Relaxed crystal structures

YNiCu4 (P-6m2), relaxed in r2SCAN:
{"group": "P-6m2", "cell": {"a": 4.943, "c": 4.025}, "sites": [["Y", "1a", 0, 0, 0], ["Ni", "1c", "1/3", "2/3", 0], ["Cu", "1e", "2/3", "1/3", 0], ["Cu", "3k", 0.4991, 0.5009, 0.5]]}

ZrNiCu4 (F-43m), relaxed in r2SCAN:
{"group": "F-43m", "cell": {"a": 6.775}, "sites": [["Zr", "4a", 0, 0, 0], ["Ni", "4c", 0.25, 0.25, 0.25], ["Cu", "16e", 0.6241, 0.6241, 0.6241]]}

Ta4CoNi (I422), relaxed in r2SCAN:
{"group": "I422", "cell": {"a": 6.134, "c": 4.902}, "sites": [["Ni", "2a", 0, 0, 0], ["Co", "2b", 0, 0, 0.5], ["Ta", "8j", 0.1602, 0.6602, 0.25]]}

Hf4CoNi (I422), relaxed in r2SCAN:
{"group": "I422", "cell": {"a": 6.284, "c": 5.438}, "sites": [["Ni", "2a", 0, 0, 0], ["Co", "2b", 0, 0, 0.5], ["Hf", "8j", 0.1718, 0.6718, 0.25]]}

Hf4CoNi (I422), no spin, relaxed in r2SCAN:
{"group": "I422", "cell": {"a": 6.292, "c": 5.382}, "sites": [["Ni", "2a", 0, 0, 0], ["Co", "2b", 0, 0, 0.5], ["Hf", "8j", 0.1709, 0.6709, 0.25]]}

Hf4NiCu (I422), relaxed in r2SCAN:
{"group": "I422", "cell": {"a": 6.464, "c": 5.172}, "sites": [["Ni", "2a", 0, 0, 0], ["Cu", "2b", 0, 0, 0.5], ["Hf", "8j", 0.1616, 0.6616, 0.25]]}

Ta4MnNi (I422), no spin, relaxed in r2SCAN:
{"group": "I422", "cell": {"a": 6.096, "c": 5.036}, "sites": [["Ni", "2a", 0, 0, 0], ["Mn", "2b", 0, 0, 0.5], ["Ta", "8j", 0.1632, 0.6632, 0.25]]}

Ta4NiBe (I422), relaxed in r2SCAN:
{"group": "I422", "cell": {"a": 6.166, "c": 4.755}, "sites": [["Ni", "2a", 0, 0, 0], ["Be", "2b", 0, 0, 0.5], ["Ta", "8j", 0.159, 0.659, 0.25]]}

Ti4NiCu (P4/mmm), relaxed in r2SCAN:
{"group": "P4/mmm", "cell": {"a": 2.961, "c": 10.146}, "sites": [["Ni", "1a", 0, 0, 0], ["Cu", "1d", 0.5, 0.5, 0.5], ["Ti", "2h", 0.5, 0.5, 0.1517], ["Ti", "2g", 0, 0, 0.3335]]}

Ti4CoNi (P4/mmm), relaxed in r2SCAN:
{"group": "P4/mmm", "cell": {"a": 2.997, "c": 9.634}, "sites": [["Ni", "1a", 0, 0, 0], ["Co", "1d", 0.5, 0.5, 0.5], ["Ti", "2h", 0.5, 0.5, 0.1574], ["Ti", "2g", 0, 0, 0.3452]]}
